Relaxed structures from a DFT study of interstitial H at the C core of the basal 90° Shockley partial in SiC (P63mc)

They can include metastable forms and reference structures, such as a clean host or a free molecule. Learned potentials proposed many of the starting structures, and made any amorphous part.

The defect in the dipole's cell (C448HSi448, charge +1), relaxed in r2SCAN:
897
Lattice="19.5527 -20.1928 -1.5565 17.7566 20.1928 1.5522 0 0 12.3107" pbc="T T T"
C 8.882 -5.509 -0.055
Si 8.931 -2.424 -0.143
C 17.58 -17.964 -0.012
Si 19.37 -17.341 -0.007
C 19.456 -15.448 -0.009
Si 15.939 -14.794 -0.01
Si 21.243 -14.823 -0.01
C 15.97 -12.903 -0.011
C 21.284 -12.921 -0.012
Si 14.206 -12.275 -0.011
Si 19.512 -12.287 -0.011
Si 24.853 -12.31 -0.02
C 14.204 -10.4 -0.012
C 19.521 -10.395 -0.012
C 24.866 -10.399 -0.015
Si 12.429 -9.791 -0.013
Si 17.742 -9.765 -0.011
Si 23.084 -9.756 -0.012
Si 28.432 -9.76 -0.017
C 12.41 -7.915 -0.018
C 17.72 -7.871 -0.011
C 23.076 -7.845 -0.01
C 28.442 -7.832 -0.01
Si 8.879 -7.36 -0.031
Si 14.169 -7.282 -0.013
Si 19.49 -7.241 -0.011
Si 24.858 -7.198 -0.009
Si 30.234 -7.205 -0.018
C 14.125 -5.399 -0.012
C 19.435 -5.349 -0.01
C 24.829 -5.286 -0.005
C 30.26 -5.289 -0.021
Si 10.636 -4.899 -0.01
Si 5.402 -4.819 -0.015
Si 15.872 -4.747 -0.009
Si 21.202 -4.706 -0.011
Si 32.08 -4.688 -0.011
Si 26.619 -4.618 0.03
C 10.631 -3.066 0.005
C 5.484 -2.931 -0.01
C 15.765 -2.852 -0.006
C 21.085 -2.81 -0.014
C 32.163 -2.783 -0.016
Si 13.98 -2.252 -0.001
Si 3.783 -2.241 0.017
Si 19.267 -2.197 -0.009
Si 24.643 -2.116 0.01
Si 30.374 -2.107 -0.029
C 13.762 -0.36 0.008
C 19.057 -0.311 -0.008
C 36.01 -0.303 -0.004
C 26.563 -2.684 0.09
C 4.049 -0.348 0.078
Si 5.919 0.239 0.134
Si 11.973 0.247 0.108
Si 27.172 0.537 0.37
Si 9.371 0.201 1.258
C 8.052 -3.049 1.391
Si 25.081 0.534 1.402
C 8.964 2.093 1.428
C 20.232 -17.98 1.535
C 22.121 -15.466 1.531
C 16.807 -15.431 1.528
Si 23.919 -14.851 1.523
Si 18.584 -14.807 1.528
C 13.327 -12.881 1.528
C 18.623 -12.911 1.527
C 23.954 -12.94 1.522
Si 16.857 -12.281 1.527
Si 22.178 -12.295 1.526
C 11.549 -10.41 1.527
C 16.859 -10.396 1.526
C 22.191 -10.394 1.527
C 27.54 -10.409 1.522
Si 9.772 -9.811 1.525
Si 15.084 -9.776 1.527
Si 20.408 -9.762 1.527
Si 25.76 -9.754 1.524
C 9.763 -7.945 1.515
C 15.061 -7.89 1.524
C 20.391 -7.861 1.528
C 25.762 -7.832 1.529
Si 11.528 -7.33 1.529
Si 16.823 -7.256 1.527
Si 22.167 -7.226 1.528
Si 27.548 -7.187 1.534
C 6.248 -5.464 1.522
C 11.506 -5.468 1.533
C 16.77 -5.368 1.528
C 22.118 -5.33 1.529
C 27.556 -5.268 1.546
Si 8.018 -4.894 1.471
Si 13.238 -4.789 1.529
Si 18.526 -4.726 1.529
Si 23.892 -4.676 1.532
Si 29.384 -4.655 1.532
C 2.885 -2.873 1.547
C 13.159 -2.893 1.537
C 18.409 -2.831 1.529
C 23.775 -2.782 1.534
C 29.454 -2.759 1.533
Si 6.359 -2.366 1.54
Si 11.385 -2.318 1.535
Si 16.608 -2.216 1.535
Si 21.94 -2.175 1.53
Si 33.116 -2.173 1.528
C 16.387 -0.329 1.547
C 21.694 -0.293 1.527
C 33.36 -0.28 1.501
Si 19.898 0.329 1.535
Si 35.161 0.337 1.526
Si 29.927 0.395 1.524
C 14.383 2.18 1.54
C 19.728 2.221 1.537
C 24.913 2.386 1.55
Si 5.18 2.796 1.549
Si 10.747 2.761 1.515
Si 16.159 2.826 1.539
Si 21.474 2.866 1.537
Si 31.859 2.894 1.544
C 5.25 4.696 1.537
C 10.689 4.659 1.526
C 16.07 4.714 1.538
C 21.398 4.75 1.543
C 31.922 4.781 1.544
Si 7.056 5.308 1.509
Si 12.471 5.32 1.535
Si 17.842 5.358 1.54
Si 28.427 5.458 1.548
C 7.079 7.228 1.526
C 12.445 7.227 1.537
C 17.799 7.252 1.541
C 23.119 7.282 1.547
C 28.427 7.323 1.543
Si 10.655 7.856 1.534
Si 16.015 7.873 1.541
Si 21.343 7.887 1.544
Si 26.651 7.914 1.549
C 10.658 9.772 1.539
C 16.007 9.766 1.543
C 21.328 9.764 1.543
C 26.643 9.776 1.54
Si 14.23 10.405 1.542
Si 19.558 10.396 1.543
Si 24.866 10.38 1.541
C 24.863 12.247 1.538
C 14.251 12.309 1.546
C 19.57 12.286 1.545
Si 16.039 12.931 1.547
Si 21.344 12.896 1.544
C 21.385 14.778 1.547
Si 27.661 -2.092 1.607
C 11.14 -0.421 1.612
C 1.342 -0.317 1.554
Si 3.146 0.302 1.574
Si 14.568 0.288 1.571
C 3.354 2.193 1.554
C 30.084 2.289 1.558
Si 26.665 2.991 1.601
C 26.666 4.846 1.573
Si 23.15 5.403 1.55
C 16.094 14.824 1.55
Si 17.889 15.45 1.551
C 18.003 17.346 1.558
Si 16.254 17.995 1.554
C 28.156 -0.239 1.737
C 6.738 -0.531 1.772
C 8.262 -0.54 2.512
Si 8.796 -2.369 2.923
C 8.874 -5.488 3.029
Si 24.684 -2.12 3.042
C 24.412 -0.237 2.999
C 30.82 -0.249 3.015
Si 22.558 0.36 3.045
Si 7.935 2.723 2.981
C 7.954 4.642 3.028
C 17.575 -17.963 3.067
Si 19.366 -17.34 3.071
C 19.453 -15.447 3.068
Si 15.95 -14.781 3.068
Si 21.241 -14.822 3.068
C 15.978 -12.896 3.067
C 21.283 -12.92 3.065
Si 14.209 -12.277 3.068
Si 19.511 -12.287 3.067
Si 24.854 -12.311 3.058
C 14.207 -10.403 3.067
C 19.52 -10.395 3.067
C 24.867 -10.399 3.063
Si 12.432 -9.797 3.066
Si 17.741 -9.766 3.066
Si 23.084 -9.756 3.065
Si 28.432 -9.759 3.063
C 12.417 -7.927 3.062
C 17.719 -7.872 3.066
C 23.076 -7.845 3.067
C 28.441 -7.831 3.073
Si 8.88 -7.348 3.05
Si 14.172 -7.285 3.063
Si 19.489 -7.242 3.067
Si 24.858 -7.199 3.067
Si 30.234 -7.205 3.075
C 14.131 -5.405 3.063
C 19.433 -5.351 3.068
C 24.831 -5.289 3.068
C 30.262 -5.289 3.084
Si 5.402 -4.824 3.072
Si 10.612 -4.841 3.053
Si 15.873 -4.747 3.068
Si 21.2 -4.708 3.067
Si 32.087 -4.696 3.074
Si 26.622 -4.621 3.075
C 5.487 -2.945 3.085
C 10.566 -2.944 3.062
C 15.768 -2.851 3.072
C 21.079 -2.815 3.067
C 32.182 -2.802 3.079
C 26.572 -2.688 3.078
Si 3.777 -2.25 3.088
Si 13.979 -2.249 3.079
Si 19.265 -2.199 3.068
Si 30.412 -2.111 3.07
C 3.968 -0.351 3.116
C 13.698 -0.364 3.13
C 19.047 -0.314 3.065
C 36 -0.302 3.077
Si 0.501 0.321 3.096
Si 17.252 0.313 3.074
Si 32.563 0.361 3.053
C 6.067 2.129 3.073
C 11.664 2.121 3.079
C 17.073 2.206 3.074
C 22.357 2.246 3.078
C 32.711 2.256 3.077
C 27.528 2.377 3.148
Si 2.486 2.831 3.096
Si 13.456 2.788 3.081
Si 18.831 2.846 3.073
Si 24.074 2.929 3.099
Si 34.485 2.871 3.078
Si 29.278 2.999 3.093
C 13.379 4.683 3.075
C 18.743 4.731 3.077
C 24.032 4.801 3.1
C 29.301 4.852 3.083
Si 9.757 5.283 3.06
Si 15.161 5.34 3.078
Si 20.504 5.375 3.08
Si 25.785 5.444 3.107
Si 31.071 5.436 3.082
C 9.759 7.208 3.072
C 15.123 7.24 3.079
C 20.464 7.262 3.082
C 25.77 7.311 3.091
Si 7.977 7.865 3.068
Si 13.335 7.864 3.078
Si 18.685 7.88 3.08
Si 23.995 7.902 3.086
Si 29.311 7.918 3.083
C 13.332 9.768 3.081
C 18.672 9.766 3.082
C 23.982 9.768 3.081
Si 11.553 10.421 3.079
Si 16.899 10.401 3.082
Si 22.21 10.388 3.082
C 11.568 12.343 3.084
C 16.917 12.298 3.085
C 22.213 12.267 3.082
Si 18.698 12.918 3.085
Si 23.985 12.861 3.077
Si 13.366 12.953 3.083
C 18.751 14.807 3.089
C 13.41 14.852 3.085
Si 20.534 15.425 3.089
Si 15.22 15.468 3.088
C 15.327 17.366 3.09
Si 18.907 17.979 3.098
Si 5.757 0.238 3.156
Si 11.82 0.223 3.187
Si 27.877 0.564 3.443
Si 8.323 0.21 4.312
C 8.051 -3.012 4.511
Si 29.97 0.541 4.473
C 8.794 2.079 4.508
C 20.231 -17.978 4.61
Si 22.036 -17.358 4.614
C 22.12 -15.464 4.606
C 16.805 -15.433 4.607
Si 18.584 -14.809 4.608
Si 23.918 -14.848 4.599
C 13.323 -12.888 4.607
C 18.623 -12.912 4.606
C 23.954 -12.938 4.598
Si 16.857 -12.281 4.607
Si 22.178 -12.295 4.603
C 11.55 -10.411 4.604
C 16.86 -10.396 4.606
C 22.191 -10.394 4.604
C 27.539 -10.41 4.599
Si 9.773 -9.812 4.601
Si 15.084 -9.775 4.605
Si 20.409 -9.761 4.605
Si 25.76 -9.753 4.603
C 9.765 -7.948 4.588
C 15.061 -7.889 4.604
C 20.392 -7.859 4.606
C 25.76 -7.83 4.607
Si 11.527 -7.327 4.591
Si 16.824 -7.257 4.605
Si 22.17 -7.223 4.606
Si 27.543 -7.178 4.612
C 6.253 -5.466 4.603
C 11.505 -5.459 4.585
C 16.771 -5.369 4.606
C 22.125 -5.325 4.606
C 27.534 -5.244 4.625
Si 8.015 -4.875 4.564
Si 13.246 -4.801 4.601
Si 18.527 -4.727 4.607
Si 23.904 -4.669 4.605
Si 29.338 -4.604 4.609
C 2.887 -2.866 4.628
C 13.178 -2.916 4.608
C 18.412 -2.833 4.608
C 23.809 -2.766 4.597
C 29.336 -2.63 4.605
Si 11.409 -2.373 4.624
Si 6.368 -2.303 4.619
Si 16.616 -2.218 4.609
Si 21.952 -2.173 4.599
Si 33.126 -2.173 4.61
C 1.357 -0.317 4.645
C 16.413 -0.329 4.613
C 21.696 -0.293 4.575
C 33.36 -0.281 4.608
Si 14.61 0.291 4.619
Si 19.899 0.329 4.593
Si 35.158 0.338 4.619
Si 25.121 0.386 4.598
C 3.368 2.188 4.639
C 14.404 2.183 4.612
C 19.724 2.221 4.61
C 24.959 2.285 4.631
C 30.142 2.391 4.622
Si 10.679 2.692 4.586
Si 5.199 2.783 4.632
Si 16.17 2.83 4.612
Si 21.468 2.866 4.613
Si 31.892 2.937 4.618
C 10.656 4.622 4.605
C 5.256 4.687 4.618
C 16.076 4.717 4.615
C 21.396 4.751 4.619
C 26.664 4.833 4.649
C 31.942 4.81 4.619
Si 7.061 5.297 4.589
Si 12.454 5.302 4.609
Si 17.846 5.36 4.616
Si 23.144 5.416 4.626
Si 28.427 5.447 4.631
C 7.081 7.222 4.604
C 12.437 7.218 4.615
C 17.801 7.253 4.619
C 23.115 7.29 4.624
C 28.427 7.316 4.624
Si 10.653 7.859 4.611
Si 16.017 7.874 4.617
Si 21.341 7.89 4.621
Si 26.652 7.912 4.627
C 10.658 9.773 4.617
C 16.007 9.767 4.62
C 21.327 9.766 4.621
C 26.643 9.773 4.618
Si 14.23 10.407 4.619
Si 19.557 10.397 4.621
Si 24.867 10.381 4.619
C 14.25 12.313 4.622
C 19.569 12.286 4.623
C 24.864 12.251 4.615
Si 16.039 12.932 4.623
Si 21.343 12.895 4.623
C 16.093 14.826 4.626
C 21.384 14.777 4.626
Si 17.889 15.451 4.629
C 18.001 17.349 4.636
Si 16.25 17.995 4.632
Si 27.38 -2.064 4.673
C 6.583 -0.405 4.702
Si 3.175 0.298 4.672
Si 26.671 2.972 4.675
C 11.011 -0.541 4.825
C 26.895 -0.233 4.798
C 9.476 -0.556 5.527
Si 8.966 -2.393 5.981
C 17.58 -17.964 6.143
Si 19.37 -17.341 6.149
C 19.456 -15.448 6.147
Si 15.94 -14.794 6.145
Si 21.243 -14.823 6.146
C 15.971 -12.903 6.145
C 21.284 -12.921 6.143
Si 14.206 -12.275 6.144
Si 19.512 -12.287 6.144
Si 24.852 -12.31 6.136
C 14.205 -10.4 6.143
C 19.521 -10.395 6.144
C 24.866 -10.399 6.141
Si 12.429 -9.792 6.143
Si 17.742 -9.765 6.144
Si 23.083 -9.756 6.143
Si 28.432 -9.759 6.139
C 12.411 -7.916 6.138
C 17.72 -7.871 6.144
C 23.075 -7.845 6.145
C 28.441 -7.832 6.146
Si 8.881 -7.358 6.124
Si 14.171 -7.285 6.143
Si 19.49 -7.241 6.145
Si 24.858 -7.198 6.146
Si 30.234 -7.205 6.138
C 8.887 -5.507 6.098
C 14.129 -5.404 6.144
C 19.436 -5.35 6.145
C 30.26 -5.288 6.134
Si 10.64 -4.893 6.138
Si 5.403 -4.816 6.14
Si 15.876 -4.75 6.145
Si 21.203 -4.707 6.144
Si 32.08 -4.688 6.144
C 10.65 -3.057 6.148
C 5.486 -2.928 6.146
C 15.776 -2.855 6.15
C 21.087 -2.811 6.141
C 32.162 -2.783 6.14
Si 13.995 -2.258 6.146
Si 19.271 -2.199 6.144
Si 30.374 -2.107 6.127
C 19.065 -0.312 6.145
C 24.234 -0.262 6.101
C 30.642 -0.216 6.079
Si 17.262 0.315 6.148
Si 22.492 0.35 6.126
Si 32.496 0.372 6.125
C 11.696 2.124 6.125
C 22.348 2.246 6.149
Si 7.948 2.727 6.092
Si 13.476 2.807 6.136
C 7.96 4.645 6.127
C 13.387 4.693 6.149
Si 9.757 5.291 6.136
C 9.76 7.212 6.149
Si 7.977 7.865 6.146
C 24.829 -5.286 6.151
Si 26.618 -4.618 6.185
C 26.563 -2.684 6.246
Si 3.784 -2.24 6.172
Si 24.643 -2.116 6.166
C 13.797 -0.362 6.162
C 4.051 -0.346 6.234
C 36.01 -0.303 6.151
Si 12.004 0.237 6.166
Si 0.496 0.323 6.17
C 6.1 2.14 6.19
C 17.077 2.206 6.152
C 32.699 2.257 6.156
C 27.516 2.354 6.226
Si 18.835 2.845 6.152
Si 24.068 2.934 6.153
Si 29.27 2.947 6.176
Si 34.481 2.868 6.159
C 18.745 4.731 6.156
C 24.029 4.802 6.158
C 29.294 4.82 6.169
Si 15.167 5.346 6.15
Si 20.506 5.374 6.158
Si 25.784 5.442 6.181
Si 31.064 5.425 6.16
C 15.126 7.243 6.155
C 20.465 7.262 6.16
C 25.77 7.309 6.168
Si 13.337 7.865 6.152
Si 18.686 7.881 6.158
Si 23.995 7.902 6.163
Si 29.311 7.919 6.16
C 13.334 9.767 6.156
C 18.672 9.766 6.16
C 23.983 9.768 6.159
Si 11.555 10.417 6.157
Si 16.899 10.402 6.159
Si 22.21 10.388 6.159
C 11.574 12.332 6.162
C 16.917 12.299 6.162
C 22.215 12.268 6.16
Si 18.698 12.919 6.163
Si 23.988 12.861 6.156
Si 13.368 12.95 6.163
C 13.416 14.848 6.168
C 18.75 14.809 6.166
Si 20.534 15.429 6.167
Si 15.223 15.467 6.167
C 15.333 17.365 6.171
Si 18.908 17.98 6.179
Si 5.924 0.243 6.287
Si 27.171 0.537 6.525
Si 9.397 0.214 7.361
C 8.067 -3.032 7.526
Si 8.024 -4.883 7.617
Si 25.08 0.534 7.557
C 8.975 2.097 7.572
Si 10.749 2.78 7.637
C 20.232 -17.98 7.691
C 22.12 -15.466 7.687
C 16.807 -15.431 7.683
Si 23.919 -14.851 7.679
Si 18.584 -14.807 7.684
C 13.326 -12.881 7.684
C 18.623 -12.911 7.683
C 23.954 -12.94 7.677
Si 16.857 -12.281 7.682
Si 22.178 -12.295 7.681
C 11.549 -10.41 7.683
C 16.86 -10.396 7.682
C 22.191 -10.394 7.682
C 27.54 -10.41 7.677
Si 9.772 -9.81 7.681
Si 15.084 -9.776 7.683
Si 20.408 -9.762 7.683
Si 25.76 -9.754 7.68
C 9.764 -7.943 7.67
C 15.062 -7.89 7.682
C 20.391 -7.861 7.684
C 25.762 -7.833 7.684
Si 11.528 -7.329 7.683
Si 16.824 -7.257 7.683
Si 22.167 -7.226 7.684
Si 27.548 -7.187 7.689
C 6.253 -5.459 7.676
C 11.508 -5.463 7.686
C 16.772 -5.369 7.685
C 22.118 -5.331 7.685
C 27.556 -5.268 7.701
Si 13.243 -4.794 7.681
Si 18.529 -4.727 7.684
Si 23.892 -4.676 7.687
Si 29.384 -4.655 7.688
C 2.884 -2.872 7.701
C 13.172 -2.896 7.688
C 18.415 -2.832 7.685
C 23.775 -2.782 7.689
C 29.454 -2.759 7.688
Si 6.367 -2.361 7.689
Si 11.404 -2.331 7.674
Si 16.619 -2.221 7.688
Si 21.941 -2.175 7.685
Si 33.116 -2.172 7.683
C 11.173 -0.427 7.705
C 1.341 -0.317 7.709
C 16.418 -0.331 7.698
C 21.695 -0.293 7.683
C 33.36 -0.28 7.657
Si 3.145 0.303 7.727
Si 14.634 0.299 7.683
Si 19.9 0.33 7.691
Si 35.16 0.337 7.681
Si 29.927 0.395 7.68
C 3.354 2.194 7.71
C 14.4 2.187 7.689
C 19.729 2.221 7.692
C 30.084 2.289 7.714
C 24.912 2.386 7.705
Si 5.18 2.798 7.704
Si 16.176 2.834 7.69
Si 21.474 2.866 7.692
Si 31.859 2.894 7.7
C 5.25 4.697 7.694
C 10.693 4.667 7.678
C 16.075 4.719 7.692
C 21.399 4.75 7.698
C 26.666 4.846 7.729
C 31.922 4.781 7.699
Si 7.056 5.307 7.666
Si 12.476 5.328 7.685
Si 17.847 5.361 7.694
Si 23.15 5.404 7.705
Si 28.427 5.457 7.704
C 7.079 7.227 7.683
C 12.446 7.231 7.692
C 17.801 7.254 7.696
C 23.119 7.282 7.703
C 28.427 7.322 7.699
Si 10.655 7.858 7.69
Si 16.017 7.876 7.695
Si 21.344 7.888 7.699
Si 26.651 7.914 7.704
C 10.658 9.773 7.695
C 16.008 9.768 7.697
C 21.328 9.765 7.698
C 26.643 9.775 7.695
Si 14.23 10.405 7.697
Si 19.558 10.397 7.699
Si 24.867 10.38 7.697
C 24.864 12.249 7.693
C 14.251 12.31 7.701
C 19.57 12.287 7.701
Si 16.039 12.931 7.702
Si 21.345 12.897 7.699
C 16.094 14.824 7.705
C 21.386 14.779 7.702
Si 17.889 15.45 7.707
C 18.002 17.346 7.714
Si 16.253 17.995 7.709
Si 27.661 -2.093 7.762
Si 26.664 2.991 7.757
C 6.752 -0.525 7.925
C 28.156 -0.239 7.892
C 8.294 -0.533 8.653
Si 12.09 0.363 9
Si 8.797 -2.368 9.069
Si 7.942 2.712 9.135
C 17.575 -17.964 9.223
Si 19.366 -17.34 9.227
C 19.453 -15.447 9.224
Si 15.95 -14.781 9.223
Si 21.24 -14.822 9.223
C 15.977 -12.896 9.223
C 21.282 -12.92 9.22
Si 14.209 -12.277 9.224
Si 19.511 -12.287 9.222
Si 24.854 -12.312 9.214
C 14.206 -10.402 9.222
C 19.52 -10.395 9.222
C 24.867 -10.4 9.219
Si 12.432 -9.795 9.221
Si 17.742 -9.766 9.222
Si 23.084 -9.756 9.221
Si 28.432 -9.759 9.219
C 12.417 -7.924 9.217
C 17.719 -7.872 9.222
C 23.076 -7.845 9.222
C 28.441 -7.831 9.228
Si 8.88 -7.345 9.204
Si 14.172 -7.284 9.22
Si 19.489 -7.242 9.223
Si 24.859 -7.2 9.223
Si 30.234 -7.205 9.23
C 8.875 -5.481 9.18
C 14.13 -5.4 9.22
C 19.434 -5.351 9.224
C 24.831 -5.29 9.223
C 30.262 -5.289 9.239
Si 5.403 -4.823 9.224
Si 10.613 -4.838 9.205
Si 15.876 -4.749 9.224
Si 21.2 -4.708 9.223
Si 32.087 -4.696 9.23
Si 26.622 -4.621 9.23
C 5.49 -2.944 9.233
C 10.568 -2.93 9.204
C 15.771 -2.85 9.228
C 21.08 -2.815 9.223
C 32.182 -2.802 9.235
C 26.571 -2.688 9.233
Si 3.778 -2.25 9.239
Si 13.986 -2.265 9.228
Si 19.267 -2.199 9.226
Si 24.684 -2.12 9.198
Si 30.412 -2.111 9.225
C 19.05 -0.314 9.224
C 36 -0.302 9.232
C 24.411 -0.237 9.155
C 30.82 -0.249 9.17
Si 17.259 0.316 9.236
Si 22.558 0.36 9.202
Si 32.563 0.361 9.208
C 6.072 2.128 9.227
C 11.706 2.147 9.21
C 17.076 2.208 9.23
C 22.356 2.246 9.234
C 32.711 2.256 9.233
Si 13.504 2.829 9.235
Si 18.835 2.847 9.23
Si 34.485 2.872 9.233
Si 29.278 2.999 9.248
C 7.959 4.634 9.184
C 13.39 4.702 9.228
C 18.745 4.733 9.233
C 29.301 4.852 9.238
Si 9.758 5.281 9.215
Si 15.173 5.352 9.233
Si 20.506 5.376 9.236
Si 31.071 5.436 9.238
C 9.76 7.206 9.227
C 15.127 7.247 9.234
C 20.465 7.263 9.237
C 25.77 7.311 9.247
Si 7.978 7.864 9.224
Si 13.336 7.866 9.234
Si 18.686 7.881 9.236
Si 23.995 7.903 9.241
Si 29.311 7.918 9.238
C 13.332 9.769 9.237
C 18.672 9.767 9.237
C 23.983 9.769 9.236
Si 11.553 10.421 9.235
Si 16.899 10.402 9.237
Si 22.21 10.389 9.237
C 11.568 12.344 9.24
C 16.918 12.299 9.24
C 22.215 12.269 9.237
Si 18.698 12.918 9.24
Si 23.988 12.864 9.232
Si 13.366 12.953 9.239
C 18.751 14.808 9.244
C 13.41 14.852 9.241
Si 20.534 15.426 9.243
Si 15.22 15.468 9.244
C 15.327 17.366 9.246
C 3.968 -0.351 9.267
C 13.762 -0.36 9.261
Si 5.756 0.239 9.303
Si 0.501 0.321 9.252
C 27.528 2.377 9.303
Si 2.486 2.831 9.251
Si 24.074 2.929 9.255
C 24.032 4.801 9.255
Si 25.785 5.444 9.262
Si 18.907 17.979 9.253
Si 27.877 0.564 9.598
H 10.731 0.024 10.25
Si 8.3 0.194 10.494
Si 29.97 0.541 10.628
C 9.764 -7.945 10.742
Si 11.526 -7.325 10.747
C 11.502 -5.454 10.74
Si 8.013 -4.877 10.717
C 8.049 -3.013 10.662
C 21.695 -0.293 10.732
C 8.808 2.059 10.665
Si 7.063 5.293 10.745
C 20.231 -17.978 10.764
Si 22.036 -17.359 10.769
C 22.12 -15.465 10.76
C 16.805 -15.433 10.762
Si 18.584 -14.809 10.764
Si 23.918 -14.849 10.754
C 13.323 -12.888 10.763
C 18.623 -12.912 10.762
C 23.954 -12.939 10.753
Si 16.857 -12.28 10.762
Si 22.178 -12.295 10.758
C 11.549 -10.409 10.759
C 16.859 -10.396 10.762
C 22.191 -10.394 10.76
C 27.539 -10.412 10.754
Si 9.773 -9.81 10.756
Si 15.084 -9.774 10.761
Si 20.409 -9.761 10.761
Si 25.76 -9.754 10.758
C 15.061 -7.888 10.76
C 20.392 -7.859 10.761
C 25.761 -7.831 10.762
Si 16.824 -7.256 10.761
Si 22.17 -7.223 10.761
Si 27.544 -7.178 10.768
C 6.252 -5.466 10.757
C 16.77 -5.368 10.763
C 22.125 -5.325 10.762
C 27.534 -5.244 10.78
Si 13.241 -4.794 10.758
Si 18.526 -4.726 10.763
Si 23.904 -4.669 10.761
Si 29.338 -4.604 10.764
C 2.888 -2.866 10.781
C 13.162 -2.896 10.761
C 18.409 -2.831 10.764
C 23.809 -2.766 10.752
C 29.336 -2.63 10.761
Si 11.377 -2.388 10.787
Si 6.363 -2.308 10.771
Si 16.613 -2.216 10.769
Si 21.952 -2.173 10.756
Si 33.127 -2.174 10.765
Si 27.38 -2.065 10.828
C 6.565 -0.409 10.849
C 1.358 -0.318 10.799
C 16.406 -0.327 10.773
C 33.36 -0.281 10.763
Si 3.176 0.297 10.826
Si 14.612 0.305 10.798
Si 19.898 0.329 10.753
Si 35.158 0.338 10.774
Si 25.121 0.387 10.754
C 3.369 2.187 10.793
C 14.407 2.192 10.771
C 19.723 2.221 10.768
C 24.959 2.285 10.786
C 30.142 2.391 10.777
Si 10.689 2.683 10.751
Si 5.201 2.781 10.787
Si 16.178 2.834 10.772
Si 21.467 2.866 10.77
Si 31.892 2.937 10.774
Si 26.671 2.973 10.83
C 10.663 4.61 10.754
C 5.258 4.685 10.773
C 16.078 4.72 10.771
C 21.396 4.751 10.775
C 26.664 4.833 10.804
C 31.941 4.81 10.775
Si 12.458 5.304 10.768
Si 17.848 5.362 10.773
Si 23.143 5.416 10.782
Si 28.427 5.447 10.787
C 7.081 7.219 10.759
C 12.437 7.217 10.77
C 17.802 7.254 10.774
C 23.115 7.29 10.78
C 28.426 7.316 10.779
Si 10.653 7.857 10.767
Si 16.018 7.877 10.774
Si 21.341 7.891 10.777
Si 26.652 7.913 10.783
C 10.658 9.772 10.772
C 16.008 9.768 10.776
C 21.327 9.767 10.776
C 26.643 9.774 10.773
Si 14.23 10.408 10.775
Si 19.557 10.397 10.777
Si 24.868 10.382 10.774
C 14.25 12.313 10.778
C 19.569 12.286 10.779
C 24.865 12.254 10.77
Si 16.039 12.932 10.779
Si 21.344 12.896 10.777
C 16.094 14.826 10.782
C 21.385 14.777 10.78
Si 17.889 15.451 10.784
C 18.002 17.349 10.791
Si 16.25 17.995 10.787
C 26.895 -0.233 10.953
C 10.857 -0.596 11.168
C 9.374 -0.595 11.793
C 30.642 -0.216 12.235
C 24.235 -0.262 12.257
Si 0.497 0.323 12.325
Si 17.248 0.314 12.316
Si 22.493 0.351 12.282
Si 32.496 0.372 12.281
C 6.101 2.135 12.343
C 11.691 2.124 12.287
C 17.073 2.206 12.312
C 22.348 2.246 12.304
C 32.699 2.257 12.311
Si 7.953 2.719 12.256
Si 13.472 2.804 12.304
Si 18.832 2.844 12.31
Si 24.069 2.934 12.308
Si 29.27 2.947 12.331
Si 34.481 2.868 12.315
C 7.962 4.639 12.281
C 13.385 4.691 12.305
C 18.744 4.73 12.312
C 24.029 4.802 12.313
C 29.294 4.82 12.324
Si 9.76 5.281 12.295
Si 15.166 5.345 12.309
Si 20.505 5.374 12.314
Si 25.784 5.442 12.336
Si 31.064 5.425 12.316
C 9.761 7.206 12.303
C 15.125 7.243 12.31
C 20.464 7.262 12.315
C 25.77 7.309 12.323
Si 7.978 7.862 12.3
Si 13.336 7.864 12.309
Si 18.686 7.88 12.315
Si 23.995 7.902 12.319
Si 29.311 7.919 12.316
C 13.334 9.766 12.312
C 18.672 9.766 12.315
C 23.983 9.769 12.313
Si 11.555 10.416 12.312
Si 16.899 10.402 12.315
Si 22.21 10.388 12.315
C 11.574 12.332 12.317
C 16.917 12.299 12.318
C 22.214 12.268 12.315
Si 13.368 12.95 12.319
Si 18.698 12.919 12.318
Si 23.987 12.861 12.311
C 13.416 14.848 12.323
C 18.751 14.809 12.321
Si 20.535 15.428 12.322
Si 15.223 15.467 12.322
C 15.334 17.365 12.326
Si 18.909 17.979 12.333
C 27.516 2.354 12.382
